Relaxed structures: Pm-3m TiRu(111) on C2/c YNbO4(010)

5 cells of TiRu(111) on 3 of YNbO4(010), with [1-21] along [102]; the film is strained by +2.1% and −3.4% in the plane and +0.9% along its normal. The learned potential PET-MAD placed the film on the substrate, for up to three pairs of terminations. DFT then relaxed up to 6 Å on each side of the interface, with the rest of the substrate held and the rest of the film rigid, and the same atoms of each slab alone.

The interface (24 Nb, 96 O, 35 Ru, 35 Ti and 24 Y atoms), relaxed in r2SCAN+rVV10:
214
Lattice="5.4743 5.2699 0 -9.7445 5.2699 0 0 0 48" pbc="T T F"
O -4.921 4.184 7.227
O 0.152 4.184 7.227
O -6.953 6.367 7.226
O -1.88 6.367 7.226
O 3.193 6.367 7.226
O -4.519 9.454 7.227
Y -3.603 2.636 8.217
Y 1.469 2.636 8.217
Y -3.202 7.906 8.217
Nb -5.94 5.272 8.282
Nb -0.867 5.273 8.282
Nb 4.206 5.273 8.282
O -0.041 1.264 9.108
O -7.162 4.005 9.103
O -2.088 4.005 9.103
O 2.984 4.005 9.103
O -4.713 6.534 9.108
O 0.36 6.534 9.108
O -4.572 3.956 9.915
O 0.501 3.956 9.915
O -7.303 6.584 9.915
O -2.23 6.584 9.915
O 2.843 6.584 9.915
O -4.171 9.226 9.915
Nb -8.476 5.271 10.689
Nb -3.404 5.271 10.689
Nb 1.669 5.271 10.689
Y -1.066 2.635 10.938
Y -5.737 7.906 10.938
Y -0.665 7.906 10.938
O 0.061 0.844 11.814
O -7.269 4.426 11.812
O -2.196 4.426 11.812
O 2.877 4.426 11.812
O -4.61 6.114 11.814
O 0.463 6.114 11.814
O -2.41 1.791 12.698
O -4.798 3.478 12.698
O 0.274 3.479 12.698
O -7.081 7.061 12.698
O -2.008 7.061 12.698
O -4.397 8.749 12.698
Y -5.94 5.27 13.596
Y -0.867 5.27 13.596
Y 4.206 5.27 13.596
Nb -3.604 2.635 13.837
Nb 1.469 2.635 13.837
Nb -3.203 7.905 13.837
O 0.308 1.34 14.657
O -2.443 3.93 14.657
O 2.63 3.93 14.657
O -4.363 6.609 14.657
O 0.71 6.609 14.657
O -2.042 9.2 14.657
O -2.228 1.339 15.352
O -4.98 3.93 15.352
O 0.093 3.93 15.352
O -6.9 6.609 15.352
O -1.827 6.609 15.352
O -4.578 9.2 15.352
Nb -1.068 2.635 16.172
Nb -5.739 7.905 16.172
Nb -0.666 7.905 16.172
Y -8.476 5.27 16.413
Y -3.403 5.27 16.413
Y 1.67 5.27 16.413
O 0.127 1.791 17.311
O -2.262 3.478 17.311
O 2.811 3.479 17.311
O -4.545 7.061 17.311
O 0.528 7.061 17.311
O -1.861 8.749 17.311
O -4.745 4.426 18.161
O 0.327 4.426 18.161
O -7.134 6.114 18.161
O -2.061 6.114 18.161
O 3.012 6.114 18.161
O -4.344 9.696 18.161
Y -3.604 2.635 19.059
Y 1.469 2.635 19.059
Y -3.203 7.905 19.059
Nb -5.94 5.27 19.301
Nb -0.867 5.27 19.301
Nb 4.206 5.27 19.301
O -0.108 1.296 20.121
O -7.101 3.974 20.121
O -2.028 3.975 20.121
O 3.045 3.975 20.121
O -4.779 6.565 20.121
O 0.294 6.565 20.121
O -4.564 3.974 20.815
O 0.509 3.975 20.815
O -7.316 6.565 20.815
O -2.243 6.565 20.815
O 2.83 6.565 20.815
O -4.163 9.244 20.815
Nb -8.476 5.27 21.635
Nb -3.403 5.27 21.635
Nb 1.67 5.27 21.635
Y -1.068 2.635 21.877
Y -5.739 7.905 21.877
Y -0.666 7.905 21.877
O 0.074 0.844 22.775
O -7.282 4.426 22.775
O -2.209 4.426 22.775
O 2.864 4.426 22.775
O -4.598 6.114 22.775
O 0.475 6.114 22.775
O -4.798 3.472 23.646
O 0.265 3.481 23.629
O -7.118 7.046 23.584
O -1.993 7.043 23.614
O -4.375 8.769 23.606
O -2.427 1.808 23.668
Y -5.952 5.25 24.504
Y 4.212 5.293 24.496
Y -0.851 5.238 24.555
Nb -3.154 7.941 24.733
Nb -3.633 2.647 24.83
Nb 1.433 2.585 24.76
O 2.725 3.854 25.549
O -4.433 6.681 25.539
O 0.26 1.328 25.555
O -2.389 3.908 25.62
O 0.681 6.591 25.635
O -1.987 9.178 25.575
O -6.991 6.596 26.154
O -2.249 1.337 26.317
O -4.872 3.838 26.33
O 0.155 3.909 26.348
O -1.913 6.654 26.262
O -4.473 9.225 26.267
Nb -5.734 7.891 26.872
Nb -1.173 2.645 27.205
Y 1.766 5.151 27.243
Y -3.496 5.346 27.219
Nb -0.655 7.765 27.19
Y -8.431 5.298 27.284
O 0.325 1.841 28.196
O 2.977 3.419 28.221
O -6.792 4.059 28.201
O -5.114 6.704 28.196
O -2.377 3.764 28.31
O 0.377 6.527 28.321
Ru -2.638 2.063 29.543
Ru -1.362 6.358 29.528
Ru 1.367 3.276 29.578
Ru -5.376 5.137 29.57
Ru -4.266 9.377 29.665
Ti -0.393 1.371 30.048
Ti -6.02 7.621 30.049
Ti -1.864 8.694 30.051
Ti -3.124 4.518 30.209
Ti 0.96 5.631 30.243
Ru -7.832 5.918 31.15
Ru -5.046 2.768 31.226
Ru -0.888 3.796 31.229
Ru 3.201 4.872 31.184
Ru -3.714 6.917 31.174
Ti -2.702 2.041 32.007
Ti 1.42 3.075 31.983
Ti -5.565 5.202 31.988
Ti -1.41 6.28 32.002
Ti -4.201 9.416 31.982
Ru -0.425 1.322 32.92
Ru -3.239 4.503 32.93
Ru 0.9 5.557 32.929
Ru -6.04 7.658 32.904
Ru -1.917 8.714 32.922
Ti -5.068 2.751 33.765
Ti -0.917 3.799 33.764
Ti 3.215 4.845 33.754
Ti -7.875 5.902 33.761
Ti -3.743 6.965 33.754
Ru -2.767 2.043 34.676
Ru 1.372 3.097 34.676
Ru -5.57 5.205 34.676
Ru -1.431 6.259 34.676
Ru -4.234 9.421 34.676
Ti -0.453 1.341 35.568
Ti -3.256 4.503 35.568
Ti 0.883 5.557 35.568
Ti -6.059 7.665 35.568
Ti -1.92 8.719 35.568
Ru -0.966 3.802 36.454
Ru 3.173 4.856 36.454
Ru -7.907 5.91 36.454
Ru -3.769 6.964 36.454
Ru 0.37 8.018 36.454
Ti -2.802 2.047 37.374
Ti 1.337 3.102 37.374
Ti -5.605 5.209 37.374
Ti -1.466 6.263 37.374
Ti -4.269 9.425 37.374
Ru -0.502 1.345 38.233
Ru -3.305 4.507 38.233
Ru 0.834 5.561 38.233
Ru -6.108 7.669 38.233
Ru -1.969 8.723 38.233
Ti -1.002 3.807 39.2
Ti 3.136 4.861 39.2
Ti -7.944 5.915 39.2
Ti -3.805 6.969 39.2
Ti 0.334 8.023 39.2
Ru -2.834 2.051 39.9
Ru 1.304 3.105 39.9
Ru -5.637 5.213 39.9
Ru -1.498 6.267 39.9
Ru -4.301 9.429 39.9
Ti -0.574 1.356 40.766
Ti -3.376 4.518 40.766
Ti 0.762 5.572 40.766
Ti -6.179 7.679 40.766
Ti -2.041 8.734 40.766

The strained slab of Pm-3m TiRu(111) alone (35 Ru and 35 Ti atoms), relaxed in r2SCAN+rVV10:
70
Lattice="5.4743 5.2699 0 -9.7445 5.2699 0 0 0 25.6" pbc="T T F"
Ru -2.795 2.019 7.205
Ru 1.343 3.073 7.205
Ru -5.598 5.181 7.205
Ru -1.459 6.235 7.205
Ru -4.263 9.397 7.205
Ti -0.486 1.313 7.878
Ti -3.289 4.475 7.878
Ti 0.85 5.529 7.878
Ti -6.092 7.637 7.878
Ti -1.953 8.691 7.878
Ru -0.99 3.773 8.77
Ru 3.149 4.827 8.77
Ru -7.931 5.88 8.77
Ru -3.793 6.934 8.77
Ru 0.346 7.989 8.77
Ti -2.821 2.022 9.591
Ti 1.317 3.077 9.591
Ti -5.625 5.184 9.591
Ti -1.486 6.239 9.591
Ti -4.289 9.4 9.591
Ru -0.518 1.316 10.519
Ru -3.321 4.478 10.519
Ru 0.817 5.532 10.519
Ru -6.124 7.64 10.519
Ru -1.986 8.694 10.519
Ti -1.015 3.778 11.398
Ti 3.123 4.832 11.398
Ti -7.957 5.886 11.398
Ti -3.818 6.94 11.398
Ti 0.32 7.994 11.398
Ru -2.853 2.022 12.29
Ru 1.286 3.077 12.29
Ru -5.656 5.184 12.29
Ru -1.517 6.238 12.29
Ru -4.32 9.4 12.29
Ti -0.539 1.32 13.182
Ti -3.342 4.482 13.182
Ti 0.797 5.536 13.182
Ti -6.145 7.644 13.182
Ti -2.006 8.698 13.182
Ru -1.052 3.781 14.068
Ru 3.087 4.835 14.068
Ru -7.993 5.889 14.068
Ru -3.855 6.943 14.068
Ru 0.284 7.997 14.068
Ti -2.888 2.027 14.988
Ti 1.251 3.081 14.988
Ti -5.691 5.189 14.988
Ti -1.552 6.243 14.988
Ti -4.355 9.405 14.988
Ru -0.588 1.324 15.846
Ru -3.391 4.486 15.846
Ru 0.748 5.54 15.846
Ru -6.194 7.648 15.846
Ru -2.055 8.702 15.846
Ti -1.088 3.787 16.813
Ti 3.05 4.841 16.813
Ti -8.03 5.894 16.813
Ti -3.891 6.949 16.813
Ti 0.248 8.003 16.813
Ru -2.92 2.03 17.514
Ru 1.219 3.084 17.514
Ru -5.723 5.192 17.514
Ru -1.584 6.246 17.514
Ru -4.387 9.408 17.514
Ti -0.659 1.335 18.38
Ti -3.462 4.497 18.38
Ti 0.676 5.551 18.38
Ti -6.265 7.659 18.38
Ti -2.127 8.713 18.38

The interface (24 Nb, 96 O, 35 Ru, 35 Ti and 24 Y atoms), relaxed in r2SCAN+rVV10:
214
Lattice="5.4743 5.2699 0 -9.7445 5.2699 0 0 0 48" pbc="T T F"
O -4.921 4.184 6.995
O 0.152 4.184 6.995
O -6.953 6.367 6.993
O -1.88 6.367 6.993
O 3.193 6.367 6.993
O -4.519 9.454 6.995
Y -3.603 2.636 7.984
Y 1.469 2.636 7.984
Nb -5.94 5.272 8.049
Nb -0.867 5.273 8.049
Nb 4.206 5.273 8.049
Y -3.202 7.906 7.984
O -0.041 1.264 8.876
O -7.162 4.005 8.87
O -2.088 4.005 8.87
O 2.984 4.005 8.87
O -4.713 6.534 8.876
O 0.36 6.534 8.876
O -4.572 3.956 9.682
O 0.501 3.956 9.682
O -7.303 6.584 9.682
O -2.23 6.584 9.682
O 2.843 6.584 9.682
O -4.171 9.226 9.682
Nb -8.476 5.271 10.457
Nb -3.404 5.271 10.457
Nb 1.669 5.271 10.457
Y -1.066 2.635 10.705
Y -5.737 7.906 10.705
Y -0.665 7.906 10.705
O 0.061 0.844 11.581
O -7.269 4.426 11.579
O -2.196 4.426 11.579
O 2.877 4.426 11.579
O -4.61 6.114 11.581
O 0.463 6.114 11.581
O -2.41 1.791 12.465
O -4.798 3.478 12.465
O 0.274 3.479 12.465
O -7.081 7.061 12.465
O -2.008 7.061 12.465
O -4.397 8.749 12.465
Y -5.94 5.27 13.363
Y -0.867 5.27 13.363
Y 4.206 5.27 13.363
Nb -3.604 2.635 13.605
Nb 1.469 2.635 13.605
Nb -3.203 7.905 13.605
O 0.308 1.34 14.425
O -2.443 3.93 14.425
O 2.63 3.93 14.425
O -4.363 6.609 14.425
O 0.71 6.609 14.425
O -2.042 9.2 14.425
O -2.228 1.339 15.119
O -4.98 3.93 15.119
O 0.093 3.93 15.119
O -6.9 6.609 15.119
O -1.827 6.609 15.119
O -4.578 9.2 15.119
Nb -1.068 2.635 15.939
Nb -5.739 7.905 15.939
Nb -0.666 7.905 15.939
Y -8.476 5.27 16.18
Y -3.403 5.27 16.18
Y 1.67 5.27 16.18
O 0.127 1.791 17.079
O -2.262 3.478 17.079
O 2.811 3.479 17.079
O -4.545 7.061 17.079
O 0.528 7.061 17.079
O -1.861 8.749 17.079
O -4.745 4.426 17.929
O 0.327 4.426 17.929
O -7.134 6.114 17.929
O -2.061 6.114 17.929
O 3.012 6.114 17.929
O -4.344 9.696 17.929
Y -3.604 2.635 18.827
Y 1.469 2.635 18.827
Y -3.203 7.905 18.827
Nb -5.94 5.27 19.068
Nb -0.867 5.27 19.068
Nb 4.206 5.27 19.068
O -0.108 1.296 19.888
O -7.101 3.974 19.888
O -2.028 3.975 19.888
O 3.045 3.975 19.888
O -4.779 6.565 19.888
O 0.294 6.565 19.888
O -4.564 3.974 20.583
O 0.509 3.975 20.583
O -7.316 6.565 20.583
O -2.243 6.565 20.583
O 2.83 6.565 20.583
O -4.163 9.244 20.583
Nb -8.476 5.27 21.403
Nb -3.403 5.27 21.403
Nb 1.67 5.27 21.403
Y -1.068 2.635 21.644
Y -5.739 7.905 21.644
Y -0.666 7.905 21.644
O 0.074 0.844 22.542
O -7.282 4.426 22.542
O -2.209 4.426 22.542
O 2.864 4.426 22.542
O -4.598 6.114 22.542
O 0.475 6.114 22.542
O -7.107 7.03 23.327
O -1.987 7.043 23.404
O -4.404 8.758 23.389
O -2.411 1.804 23.453
O -4.816 3.445 23.504
O 0.226 3.492 23.454
Y -5.971 5.244 24.255
Y 4.217 5.278 24.282
Y -0.867 5.288 24.355
Nb 1.425 2.539 24.494
Nb -3.159 7.949 24.509
Nb -3.578 2.622 24.639
O -2.126 9.297 25.233
O 0.338 1.234 25.255
O 2.663 3.842 25.3
O -4.448 6.67 25.32
O -2.492 4.032 25.384
O 0.718 6.563 25.42
O -6.963 6.518 25.948
O -1.885 6.675 26.129
O -4.589 9.247 26.097
O -2.306 1.466 26.153
O 0.108 3.806 26.273
O -5.037 3.851 26.299
Nb -5.76 7.843 26.666
Y 1.895 5.095 27.034
Y -3.548 5.467 27.012
Nb -1.245 2.801 27.149
Y -8.47 5.265 27.057
Nb -0.528 7.697 27.13
O -0.346 1.267 27.883
O 2.789 3.232 27.939
O -2.013 8.701 27.874
O -2.756 3.715 27.974
O 0.285 6.136 27.981
O -4.896 6.955 28.072
Ti -6.201 7.626 29.662
Ti -0.504 1.208 29.786
Ti -3.182 4.074 29.821
Ti 0.579 5.628 29.828
Ti -2.009 8.642 29.78
Ru -7.983 5.804 30.648
Ru -3.864 6.785 30.628
Ru -1.018 3.642 30.716
Ru 3.022 4.767 30.669
Ru 0.249 7.92 30.726
Ti 1.258 2.994 31.437
Ti -5.684 5.094 31.413
Ti -2.904 1.85 31.513
Ti -1.631 6.128 31.5
Ti -4.387 9.299 31.453
Ru -0.569 1.203 32.416
Ru -3.385 4.335 32.419
Ru 0.709 5.447 32.431
Ru -6.192 7.551 32.361
Ru -2.077 8.611 32.4
Ti -3.906 6.842 33.233
Ti -1.078 3.666 33.297
Ti 3.054 4.717 33.259
Ti -8.015 5.79 33.26
Ti 0.234 7.9 33.293
Ru -2.922 1.914 34.177
Ru 1.223 2.977 34.166
Ru -5.726 5.087 34.153
Ru -1.604 6.142 34.17
Ru -4.396 9.295 34.164
Ti -0.622 1.22 35.044
Ti -3.425 4.382 35.044
Ti 0.714 5.436 35.044
Ti -6.228 7.544 35.044
Ti -2.089 8.598 35.044
Ru -1.111 3.68 35.937
Ru 3.027 4.734 35.937
Ru -8.053 5.788 35.937
Ru -3.914 6.842 35.937
Ru 0.225 7.896 35.937
Ti -2.958 1.925 36.845
Ti 1.18 2.979 36.845
Ti -5.761 5.087 36.845
Ti -1.623 6.141 36.845
Ti -4.426 9.303 36.845
Ru -0.657 1.224 37.709
Ru -3.46 4.386 37.709
Ru 0.679 5.44 37.709
Ru -6.263 7.548 37.709
Ru -2.124 8.602 37.709
Ti -1.168 3.684 38.654
Ti 2.97 4.738 38.654
Ti -8.11 5.792 38.654
Ti -3.971 6.846 38.654
Ti 0.168 7.9 38.654
Ru -2.994 1.929 39.432
Ru 1.144 2.983 39.432
Ru -5.797 5.09 39.432
Ru -1.659 6.144 39.432
Ru -4.462 9.306 39.432
Ti -0.703 1.226 40.391
Ti -3.506 4.388 40.391
Ti 0.633 5.442 40.391
Ti -6.308 7.55 40.391
Ti -2.17 8.604 40.391
Ru -1.211 3.689 41.011
Ru 2.927 4.743 41.011
Ru -8.153 5.797 41.011
Ru -4.014 6.851 41.011
Ru 0.124 7.905 41.011

The strained slab of Pm-3m TiRu(111) alone (35 Ru and 35 Ti atoms), relaxed in r2SCAN+rVV10:
70
Lattice="5.4743 5.2699 0 -9.7445 5.2699 0 0 0 25.6" pbc="T T F"
Ti -0.62 1.171 7.222
Ti -3.423 4.333 7.222
Ti 0.716 5.387 7.222
Ti -6.226 7.495 7.222
Ti -2.087 8.549 7.222
Ru -1.13 3.63 8.073
Ru 3.008 4.684 8.073
Ru -8.072 5.738 8.073
Ru -3.933 6.792 8.073
Ru 0.206 7.846 8.073
Ti -2.955 1.874 8.8
Ti 1.184 2.928 8.8
Ti -5.758 5.036 8.8
Ti -1.619 6.09 8.8
Ti -4.422 9.252 8.8
Ru -0.643 1.172 9.744
Ru -3.446 4.333 9.744
Ru 0.692 5.388 9.744
Ru -6.249 7.495 9.744
Ru -2.111 8.549 9.744
Ti -1.131 3.633 10.638
Ti 3.008 4.687 10.638
Ti -8.072 5.741 10.638
Ti -3.934 6.795 10.638
Ti 0.205 7.849 10.638
Ru -2.971 1.879 11.535
Ru 1.168 2.933 11.535
Ru -5.774 5.041 11.535
Ru -1.635 6.095 11.535
Ru -4.438 9.257 11.535
Ti -0.669 1.179 12.413
Ti -3.472 4.341 12.413
Ti 0.667 5.395 12.413
Ti -6.275 7.503 12.413
Ti -2.136 8.557 12.413
Ru -1.158 3.639 13.305
Ru 2.981 4.693 13.305
Ru -8.1 5.747 13.305
Ru -3.961 6.801 13.305
Ru 0.178 7.855 13.305
Ti -3.005 1.884 14.214
Ti 1.133 2.938 14.214
Ti -5.808 5.046 14.214
Ti -1.67 6.1 14.214
Ti -4.473 9.262 14.214
Ru -0.704 1.183 15.078
Ru -3.507 4.345 15.078
Ru 0.632 5.399 15.078
Ru -6.31 7.507 15.078
Ru -2.171 8.561 15.078
Ti -1.215 3.643 16.023
Ti 2.924 4.697 16.023
Ti -8.157 5.751 16.023
Ti -4.018 6.805 16.023
Ti 0.121 7.859 16.023
Ru -3.041 1.888 16.8
Ru 1.097 2.942 16.8
Ru -5.844 5.05 16.8
Ru -1.706 6.104 16.8
Ru -4.508 9.265 16.8
Ti -0.749 1.185 17.76
Ti -3.552 4.347 17.76
Ti 0.586 5.401 17.76
Ti -6.355 7.509 17.76
Ti -2.217 8.563 17.76
Ru -1.258 3.648 18.379
Ru 2.88 4.702 18.379
Ru -8.2 5.756 18.379
Ru -4.061 6.81 18.379
Ru 0.077 7.864 18.379
